Crystal record: ScZn3AlO6 (R3m)

ScZn3AlO6 was derived from ScZn3GaO6 (R3m; itself a constructed crystal) by replacing Ga by Al.

Method
r2SCAN: meta-GGA DFT, gave the structure
HSE06: hybrid DFT, at the r2SCAN geometry

Computing times, on virtual CPUs of a shared AMD EPYC server
Method | k-points | One run
r2SCAN | 9×9×9 | 88 s on 1 CPU
r2SCAN+D3(BJ)-ATM | 9×9×9 | 64 s on 1 CPU
HSE06 | 5×5×5 | 57 s on 2 CPUs
DSH | 5×5×5 | 95 s on 2 CPUs
One run is the wall time to compute the 11-atom cell from scratch, at fixed geometry with those k-points, plus any analysis of its bands, orbitals and charges, which differs between methods. One run of DSH leaves out the run for its permittivity.

For the thermal conductivity, force constants were fitted to randomly displaced supercells, with k-meshes of their own, for the phonons' Boltzmann equation with three-phonon, four-phonon and isotope scattering. The crystal is perfect, ordered and at its 0 K volume, and conduction and scattering by electrons are left out. With r2SCAN or PBEsol, half of about 90 measured crystals came within a fifth and nine in ten within a factor of 2, not counting the softest and most anharmonic, for which no value is given. A random alloy can conduct several times less than an ordered one, and tens of times less if its masses differ widely. A learned potential lacks long-range dipole forces, and is typically 10 to 25% from DFT.

Structure
The crystal is trigonal (R3m). Its primitive cell in POSCAR format:
ScZn3AlO6
1.0
-3.2162 0 0
1.6081 -2.7853 0
1.6081 0.9284 13.7106
O Sc Zn Al
6 1 3 1
Direct
0.873 0.9365 0.8095
0.6532 0.8266 0.4798
0.2981 0.6491 0.9472
0.1145 0.5573 0.6718
0.8594 0.4297 0.2892
0.0922 0.0461 0.1383
0.4759 0.7379 0.2138
0.9972 0.9986 0.9958
0.7489 0.8744 0.6233
0.9546 0.4773 0.4319
0.2064 0.6032 0.8096

Stability
At 0 K, r2SCAN finds no imaginary vibration at the zone centre.

Properties
Property | r2SCAN | HSE06
Band gap (eV) | 2.61 | 3.90
Formation energy (eV/atom) | −2.507 | n/a
Volume per atom (Å³) | 11.17 | n/a
Mean lattice thermal conductivity at 300 K (W/(m K)) | 21.2 | n/a

In r2SCAN the gap is direct; the valence edge is mainly O p and Zn d; the conduction edge is mainly Zn s and O s. The hybrid DSH in a DFT program disagrees on the band gap, giving 5.39 eV.